Relaxed surfaces of Zr7Ca6TcB14O42 (R-3)

Miller indices refer to the conventional cell with roughly a = 13.0 Å, c = 16.0 Å. A slab's termination, or an adsorbate's site, needn't be the most stable one. Unless it was free, the lattice is the bulk crystal's, which may come from another functional.

A (10-14) slab with H2O added as an adsorbate (28 B, 12 Ca, 2 H, 85 O, 2 Tc and 14 Zr atoms, net moment 6 μB), relaxed in r2SCAN with the first 40 atoms held:
143
Lattice="12.9745 0 0 -0.0438 15.9439 0 0 0 24.1482" pbc="T T F"
O 8.561 0.429 6.616
O 6.177 0.489 6.559
O 3.74 2.937 6.849
Ca 9.197 13.225 6.825
B 7.311 15.744 6.812
O 10.822 14.918 6.858
O 0.218 14.672 7.102
B 11.945 14.167 7.246
B 3.901 4.242 7.337
O 7.374 14.444 7.265
O 3.058 5.242 7.445
Zr 5.435 2.05 7.506
O 7.375 11.769 7.565
O 4.991 12.983 7.616
O 2.628 13.127 7.695
Ca 5.752 10.315 7.797
O 11.667 12.941 7.766
Zr 10.089 0.547 7.93
O 5.266 4.267 7.854
B 3.776 12.45 7.926
O 8.112 4.367 7.987
B 8.301 10.983 8.234
O 9.544 11.505 8.225
O 9.584 2.516 8.342
B 8.307 3.057 8.284
O 3.769 11.142 8.426
Zr 1.696 14.721 8.433
O 12.871 2.672 8.511
Ca 1.927 6.831 8.498
O 7.221 2.234 8.581
B 0.014 1.391 8.813
O 7.952 9.79 8.75
Tc 6.479 13.386 8.828
O 1.212 9.983 8.876
O 11.817 10.075 8.928
O 1.234 0.714 9.01
O 4.474 1.105 8.969
Zr 6.612 5.324 8.972
O 11.836 0.587 9.05
B -0.016 9.382 9.078
O 5.706 8.626 9.324
O 0.016 8.035 9.393
O 3.385 8.309 9.423
Zr 11.166 11.865 9.426
B 4.557 15.711 9.42
O 9.122 15.613 9.457
Ca 11.206 3.747 9.641
B 4.655 7.804 9.583
O 3.42 15.004 9.64
O 5.802 15.209 9.656
O 7.945 6.776 9.862
O 10.318 6.837 9.913
O 0.638 13.812 9.896
B 9.27 14.297 9.919
O 4.869 6.507 10.021
Zr 2.783 10.304 10.013
O 8.151 13.54 10.049
B 9.176 6.164 10.144
Ca 2.419 2.347 10.155
O 12.732 5.431 10.154
O 10.505 13.813 10.207
O 5.427 12.4 10.343
O 2.104 5.569 10.415
Zr 7.476 8.79 10.527
B 0.957 12.6 10.485
Ca 7.377 0.704 10.583
O 9.211 4.872 10.599
B 0.919 4.91 10.663
O 12.878 11.778 10.82
O 2.231 12.225 10.765
O 6.467 4.28 10.885
B 5.592 11.201 10.945
O 4.162 3.748 10.997
Zr 11.944 7.227 10.987
Ca 12.136 15.303 11.02
O 10.124 11.101 11.091
B 5.456 3.389 11.153
O 6.834 10.666 11.203
O 4.464 10.481 11.309
O 0.944 3.77 11.416
B 10.26 9.781 11.433
O 9.187 8.973 11.512
O 5.826 2.145 11.637
O 8.912 2.229 11.574
O 11.283 2.558 11.685
Zr 3.783 5.748 11.729
O 11.516 9.234 11.733
O 1.638 9.525 11.717
B 10.173 1.773 11.793
Ca 4.006 13.609 11.75
O 0.683 0.974 11.907
Ca 8.21 12.342 11.999
B 1.879 0.367 12.14
O 3.053 1.046 12.077
B 1.773 8.196 12.079
O 10.365 0.419 12.153
O 0.692 7.383 12.24
O 6.497 8.12 12.238
Zr 8.172 4.207 12.308
O 3.025 7.661 12.279
O 1.844 14.931 12.342
O 11.475 5.995 12.63
B 6.491 6.806 12.668
Zr 12.86 10.66 12.709
O 7.64 15.218 12.685
O 5.245 15.345 12.681
O 7.61 6.054 12.779
B 6.397 14.556 12.806
Tc 12.946 2.644 12.943
O 6.302 13.235 12.876
O 12.195 13.734 12.931
O 5.268 6.27 12.966
Ca 4.539 9.162 13.132
Zr 4.833 1.339 13.197
O 2.881 4.862 13.342
B 11.11 12.92 13.309
O 9.84 13.463 13.3
B 11.07 4.933 13.359
O 9.808 4.451 13.475
Ca 0.73 5.51 13.553
O 11.339 11.624 13.637
Zr 9.43 15.473 13.683
B 2.762 3.565 13.846
Zr 1.06 13.911 13.849
O 7.492 3.16 13.953
O 1.165 11.698 13.962
O 2.971 13.086 13.976
O 3.871 2.828 14.095
O 1.5 3.121 14.112
O 11.996 4.229 14.139
B 2.625 11.732 14.074
O 3.379 10.673 14.191
B 7.476 1.851 14.383
O 12.124 1.482 14.464
O 6.306 1.194 14.556
O 8.703 1.223 14.616
B 12.183 0.156 14.826
O 0.359 15.39 14.948
Ca 10.388 2.815 15.029
O 10.933 15.474 15.045
H 8.066 3.985 15.571
O 8.725 3.965 16.298
H 8.235 4.023 17.121

A (10-14) slab with H2O added as an adsorbate (28 B, 12 Ca, 2 H, 85 O, 2 Tc and 14 Zr atoms, net moment 4 μB), relaxed in r2SCAN with the first 40 atoms held:
143
Lattice="12.9745 0 0 -0.0438 15.9439 0 0 0 24.1482" pbc="T T F"
O 8.561 0.429 6.616
O 6.177 0.489 6.559
O 3.74 2.937 6.849
Ca 9.197 13.225 6.825
B 7.311 15.744 6.812
O 10.822 14.918 6.858
O 0.218 14.672 7.102
B 11.945 14.167 7.246
B 3.901 4.242 7.337
O 7.374 14.444 7.265
O 3.058 5.242 7.445
Zr 5.435 2.05 7.506
O 7.375 11.769 7.565
O 4.991 12.983 7.616
O 2.628 13.127 7.695
Ca 5.752 10.315 7.797
O 11.667 12.941 7.766
Zr 10.089 0.547 7.93
O 5.266 4.267 7.854
B 3.776 12.45 7.926
O 8.112 4.367 7.987
B 8.301 10.983 8.234
O 9.544 11.505 8.225
O 9.584 2.516 8.342
B 8.307 3.057 8.284
O 3.769 11.142 8.426
Zr 1.696 14.721 8.433
O 12.871 2.672 8.511
Ca 1.927 6.831 8.498
O 7.221 2.234 8.581
B 0.014 1.391 8.813
O 7.952 9.79 8.75
Tc 6.479 13.386 8.828
O 1.212 9.983 8.876
O 11.817 10.075 8.928
O 1.234 0.714 9.01
O 4.474 1.105 8.969
Zr 6.612 5.324 8.972
O 11.836 0.587 9.05
B -0.016 9.382 9.078
O 5.708 8.631 9.338
O 0.016 8.032 9.39
O 3.385 8.31 9.414
Zr 11.168 11.867 9.427
B 4.562 15.717 9.406
O 9.105 15.629 9.466
B 4.656 7.804 9.585
O 3.43 14.998 9.61
Ca 11.197 3.716 9.663
O 5.795 15.202 9.666
O 7.944 6.774 9.879
O 0.642 13.833 9.908
B 9.258 14.311 9.917
O 4.859 6.505 10.015
O 10.314 6.843 9.986
Zr 2.785 10.303 10.007
O 8.144 13.543 10.048
Ca 2.476 2.382 10.088
B 9.17 6.158 10.178
O 10.494 13.82 10.199
O 12.689 5.4 10.261
O 5.441 12.363 10.303
O 2.071 5.53 10.399
Zr 7.472 8.785 10.545
B 0.982 12.617 10.479
O 9.2 4.857 10.603
Ca 7.319 0.712 10.663
B 0.903 4.854 10.687
O 2.265 12.25 10.719
O 12.907 11.792 10.821
O 6.481 4.244 10.871
B 5.599 11.185 10.946
O 4.169 3.777 11.004
Zr 11.966 7.24 11.01
Ca 12.113 15.305 11.018
O 10.154 11.13 11.122
B 5.449 3.38 11.21
O 6.836 10.659 11.234
O 4.464 10.482 11.306
O 0.956 3.672 11.367
O 9.184 9.012 11.524
B 10.268 9.805 11.459
O 8.903 2.201 11.587
Ca 4.059 13.686 11.551
O 11.267 2.514 11.696
Zr 3.747 5.753 11.719
O 1.652 9.544 11.71
B 10.158 1.729 11.799
O 5.796 2.175 11.769
O 11.527 9.253 11.756
O 0.644 0.887 12.042
O 3.033 1.066 11.963
Ca 8.201 12.356 12.007
B 1.894 0.353 12.122
B 1.811 8.219 12.081
O 10.344 0.381 12.173
O 0.743 7.391 12.234
O 6.448 8.103 12.239
Zr 8.141 4.192 12.305
O 3.072 7.713 12.288
O 1.93 14.901 12.33
O 5.304 15.363 12.598
O 11.514 6.144 12.737
B 6.454 6.781 12.654
Zr 12.878 10.673 12.701
O 7.68 15.117 12.701
O 7.582 6.043 12.759
O 6.239 13.205 12.837
B 6.403 14.523 12.775
O 5.249 6.206 12.942
Tc 12.924 2.644 12.955
O 12.171 13.733 12.98
Ca 4.528 9.267 13.165
Zr 4.717 1.262 13.321
O 2.795 4.912 13.332
O 9.802 4.587 13.387
B 11.074 5.032 13.355
B 11.124 12.878 13.374
O 9.835 13.373 13.374
Ca 0.692 5.613 13.685
O 11.402 11.597 13.72
Zr 9.46 15.392 13.715
B 2.7 3.613 13.833
O 1.249 11.823 13.783
Zr 1.04 14.021 13.868
O 7.8 3.095 14.044
O 3.808 2.873 14.05
O 1.446 3.168 14.148
O 11.953 4.257 14.111
O 3.466 10.891 14.222
B 2.637 11.899 14.22
B 7.544 1.804 14.43
O 6.305 1.296 14.527
O 12.005 1.54 14.476
O 2.841 13.266 14.523
O 8.684 1.043 14.725
B 12.156 0.223 14.842
Ca 10.182 2.851 14.792
O 3.489 15.929 14.821
H 3.521 14.946 14.865
O 0.385 15.544 14.951
O 10.975 15.432 15.057
H 2.73 0.296 15.262

A (10-14) slab (28 B, 12 Ca, 84 O, 2 Tc and 14 Zr atoms, net moment 4 μB), relaxed in r2SCAN with the first 40 atoms held:
140
Lattice="12.9745 0 0 -0.0438 15.9439 0 0 0 24.1482" pbc="T T F"
O 8.561 0.429 6.616
O 6.177 0.489 6.559
O 3.74 2.937 6.849
Ca 9.197 13.225 6.825
B 7.311 15.744 6.812
O 10.822 14.918 6.858
O 0.218 14.672 7.102
B 11.945 14.167 7.246
B 3.901 4.242 7.337
O 7.374 14.444 7.265
O 3.058 5.242 7.445
Zr 5.435 2.05 7.506
O 7.375 11.769 7.565
O 4.991 12.983 7.616
O 2.628 13.127 7.695
Ca 5.752 10.315 7.797
O 11.667 12.941 7.766
Zr 10.089 0.547 7.93
O 5.266 4.267 7.854
B 3.776 12.45 7.926
O 8.112 4.367 7.987
B 8.301 10.983 8.234
O 9.544 11.505 8.225
O 9.584 2.516 8.342
B 8.307 3.057 8.284
O 3.769 11.142 8.426
Zr 1.696 14.721 8.433
O 12.871 2.672 8.511
Ca 1.927 6.831 8.498
O 7.221 2.234 8.581
B 0.014 1.391 8.813
O 7.952 9.79 8.75
Tc 6.479 13.386 8.828
O 1.212 9.983 8.876
O 11.817 10.075 8.928
O 1.234 0.714 9.01
O 4.474 1.105 8.969
Zr 6.612 5.324 8.972
O 11.836 0.587 9.05
B -0.016 9.382 9.078
O 5.706 8.622 9.325
O 0.018 8.033 9.391
O 3.383 8.309 9.417
Zr 11.168 11.866 9.426
B 4.555 15.71 9.419
O 9.119 15.618 9.459
B 4.653 7.8 9.581
O 3.42 15.003 9.636
Ca 11.202 3.729 9.656
O 5.799 15.207 9.659
O 7.945 6.77 9.876
O 0.631 13.808 9.889
B 9.269 14.3 9.918
O 4.86 6.502 10.016
O 10.312 6.852 9.974
Zr 2.783 10.304 10.011
O 8.151 13.541 10.045
Ca 2.43 2.365 10.125
O 12.709 5.42 10.196
B 9.174 6.164 10.175
O 10.504 13.817 10.204
O 5.428 12.401 10.339
O 2.088 5.549 10.403
Zr 7.473 8.787 10.53
B 0.96 12.6 10.481
Ca 7.366 0.699 10.596
O 9.213 4.865 10.612
B 0.907 4.889 10.673
O 12.883 11.778 10.824
O 2.236 12.23 10.753
O 6.478 4.281 10.88
B 5.584 11.202 10.943
O 4.17 3.754 10.998
Zr 11.964 7.239 11.002
Ca 12.133 15.296 11.022
O 10.133 11.115 11.1
B 5.462 3.402 11.168
O 6.821 10.658 11.206
O 4.455 10.489 11.311
O 0.944 3.734 11.399
B 10.252 9.795 11.449
O 9.167 9.005 11.535
O 8.904 2.213 11.564
O 5.843 2.175 11.689
O 11.259 2.546 11.707
Zr 3.758 5.755 11.723
O 11.507 9.238 11.744
O 1.636 9.533 11.71
Ca 4.001 13.616 11.737
B 10.158 1.746 11.791
O 0.647 0.976 11.935
O 3.028 1.049 12.046
Ca 8.188 12.335 11.99
B 1.852 0.376 12.124
B 1.791 8.208 12.077
O 10.346 0.398 12.163
O 0.724 7.383 12.247
O 6.474 8.103 12.229
Zr 8.165 4.199 12.313
O 3.051 7.689 12.266
O 1.817 14.933 12.306
O 11.523 6.071 12.69
B 6.465 6.789 12.659
Zr 12.856 10.657 12.709
O 7.639 15.197 12.677
O 5.245 15.356 12.678
O 7.581 6.036 12.774
B 6.389 14.553 12.801
O 6.277 13.232 12.869
O 12.173 13.709 12.942
Tc 12.921 2.657 12.955
O 5.247 6.245 12.957
Ca 4.548 9.189 13.139
Zr 4.796 1.339 13.199
O 2.844 4.883 13.335
B 11.103 12.878 13.328
O 9.822 13.401 13.315
O 9.796 4.573 13.442
B 11.076 5 13.371
Ca 0.71 5.549 13.636
O 11.343 11.591 13.673
Zr 9.437 15.403 13.691
B 2.723 3.587 13.842
Zr 1.047 13.936 13.835
O 1.164 11.723 13.94
O 7.755 3.074 14.008
O 2.958 13.123 13.975
O 3.825 2.836 14.07
O 1.458 3.165 14.134
O 11.953 4.236 14.144
B 2.62 11.765 14.063
O 3.382 10.711 14.179
O 12.035 1.504 14.45
B 7.517 1.792 14.431
O 6.275 1.278 14.541
O 8.664 1.045 14.734
B 12.166 0.177 14.802
Ca 10.208 2.806 14.812
O 0.372 15.459 14.895
O 10.957 15.427 15.021
